Relaxed structures from a DFT study of the aqueous cleavage of the Si-O bond of Si(OSiH3)F2-OSiH3 (a cluster model of SiO2) by H3PO4 with H3O⁺; 3 further explicit waters, its parts already together

They can include metastable forms and fragments. Learned potentials proposed many of the starting structures.

The reactants' complex (2 F, 18 H, 10 O, 1 P and 3 Si atoms, charge +1, singlet), relaxed in B3LYP-D4 in a continuum of water:
34
pbc="F F F"
F 0.849 2.772 2.329
Si 0.752 1.797 1.065
F -0.552 0.929 1.372
O 0.527 2.695 -0.232
Si 0.938 3.091 -1.791
O 2.04 0.87 1.045
Si 3.459 0.203 0.517
O 0.11 -0.112 -1.436
P 0.273 -1.646 -1.264
O 1.203 -1.915 -0.031
O 1.173 -2.042 -2.499
O -1.026 -2.382 -1.194
O -2.292 -2.133 0.997
O -2.266 0.719 -1.657
O -0.027 -2.014 2.336
O -3.33 0.242 0.855
H -0.193 2.752 -2.679
H 2.156 2.345 -2.179
H 1.195 4.547 -1.824
H 3.718 -1.023 1.299
H 3.375 -0.086 -0.929
H 4.534 1.192 0.765
H -2.712 0.624 -0.783
H 0.763 -1.935 0.869
H 1.465 -2.97 -2.525
H -2.734 -1.217 0.986
H -1.85 -2.263 0.072
H -1.512 -2.084 1.633
H -2.304 1.664 -1.871
H -0.865 0.236 -1.536
H 0.108 -1.239 2.907
H 0.208 -2.786 2.878
H -2.899 0.844 1.485
H -4.284 0.323 1.021

The products' complex (2 F, 18 H, 10 O, 1 P and 3 Si atoms, charge +1, singlet), relaxed in B3LYP-D4 in a continuum of water:
34
pbc="F F F"
F -0.412 0.7 1.977
Si 0.815 0.791 0.972
F 1.587 2.122 1.368
O 1.738 -0.483 1.12
Si 3.118 -1.405 0.987
O -1.088 -1.998 0.127
Si -0.578 -3.133 1.235
O -1.24 0.956 -2.553
P 0.049 0.474 -1.996
O 1.263 0.982 -2.811
O 0.201 -1.075 -1.892
O 0.216 1.022 -0.514
O 3.413 0.819 -1.445
O -3.216 -0.429 0.688
O -1.921 3.588 0.528
O -2.995 1.691 -0.833
H 3.033 -2.438 2.041
H 3.146 -2.031 -0.349
H 4.298 -0.543 1.208
H 0.714 -3.635 0.72
H -0.404 -2.514 2.57
H -1.559 -4.241 1.329
H -2.323 1.416 -1.552
H 3.794 1.69 -1.248
H -0.339 -1.51 -1.145
H 2.172 0.91 -2.335
H -1.893 -1.448 0.323
H 4.136 0.308 -1.844
H -3.177 -0.186 1.629
H -4.069 -0.88 0.575
H -1.759 3.333 1.451
H -1.046 3.819 0.175
H -3.113 0.889 -0.228
H -2.561 2.439 -0.279

An intermediate (2 F, 18 H, 10 O, 1 P and 3 Si atoms, charge +1, singlet), relaxed in B3LYP-D4 in a continuum of water:
34
pbc="F F F"
F 0.015 1.095 -2.624
Si -0.005 -0.193 -1.612
F 0.199 -1.209 -2.972
O 1.408 -0.755 -0.935
Si 2.497 -1.894 -1.492
O -1.451 -0.93 -1.234
Si -2.338 -2.078 -2.064
O -1.776 2.746 -1.05
P -0.829 2.263 0.125
O 0.17 3.318 0.492
O -1.83 2.02 1.303
O -0.186 0.921 -0.24
O -2.202 -0.59 1.37
O -0.179 -0.782 2.901
O 1.89 0.011 1.627
O 2.212 2.58 1.671
H 1.848 -3.213 -1.648
H 3.539 -1.973 -0.442
H 3.107 -1.457 -2.766
H -2.696 -1.585 -3.412
H -1.598 -3.356 -2.156
H -3.565 -2.273 -1.259
H -1.327 2.911 -1.899
H 1.344 2.936 1.151
H -2.138 1.07 1.388
H -3.004 -1.088 1.595
H -1.977 -0.79 0.425
H -1.008 -0.738 2.281
H 0.657 -0.447 2.392
H -0.334 -0.182 3.654
H 1.729 -0.237 0.677
H 2.672 -0.49 1.915
H 3.005 2.827 1.161
H 2.149 1.561 1.675

An intermediate (2 F, 18 H, 10 O, 1 P and 3 Si atoms, charge +1, singlet), relaxed in B3LYP-D4 in a continuum of water:
34
pbc="F F F"
F -2.622 0.661 0.364
Si -1.311 -0.192 0.765
F -1.517 0.171 2.398
O -1.102 -0.589 -1.038
Si -1.015 -2.153 -1.717
O -1.309 -1.805 1.004
Si -1.355 -2.895 2.258
O 0.1 0.703 0.697
P 1.641 0.665 0.566
O 2.076 2.102 0.191
O 2.271 0.256 1.903
O 2.107 -0.363 -0.469
O 1.895 0.183 -2.879
O -0.561 1.358 -2.56
O 0.31 3.48 -1.072
O 0.814 0.511 3.92
H 0.154 -2.873 -1.184
H -0.849 -1.881 -3.161
H -2.28 -2.865 -1.462
H -1.225 -4.235 1.647
H -2.643 -2.781 2.978
H -0.228 -2.639 3.183
H -0.342 2.183 -2.06
H 1.397 2.68 -0.312
H 0.943 -0.217 4.55
H 1.85 -0.616 -3.428
H 2.02 -0.14 -1.512
H 1.011 0.615 -2.956
H -1.22 1.597 -3.231
H -0.937 0.219 -1.669
H -0.337 3.875 -0.464
H 0.667 4.221 -1.59
H 1.687 0.37 2.777
H -0.091 0.394 3.566

An intermediate (2 F, 18 H, 10 O, 1 P and 3 Si atoms, charge +1, singlet), relaxed in B3LYP-D4 in a continuum of water:
34
pbc="F F F"
F -0.302 2.471 -1.204
Si 0.232 1.256 -0.286
F 1.834 1.603 -0.651
O 0.434 1.366 1.326
Si 1.495 1.867 2.498
O -1.59 0.923 0.137
Si -2.255 0.823 1.706
O 1.718 -2.213 -1.321
P 0.289 -1.745 -0.889
O 0.081 -2.035 0.623
O -0.751 -2.423 -1.713
O 0.271 -0.194 -1.093
O 2.095 -1.511 2.078
O 3.484 -0.643 -0.176
O -2.336 -1.296 -3.226
O -3.184 0.799 -1.928
H 1.068 1.233 3.763
H 2.88 1.481 2.16
H 1.401 3.342 2.614
H -2.109 2.12 2.392
H -3.681 0.526 1.45
H -1.613 -0.275 2.446
H 2.476 -1.665 -0.932
H 2.751 -1.207 1.41
H -2.68 -0.461 -2.762
H 0.888 -1.85 1.25
H -2.229 0.869 -0.648
H 2.484 -2.299 2.488
H 3.173 0.261 -0.379
H 4.429 -0.666 -0.392
H -1.629 -1.772 -2.581
H -1.879 -1.017 -4.04
H -4.121 0.71 -1.679
H -3.128 1.623 -2.442
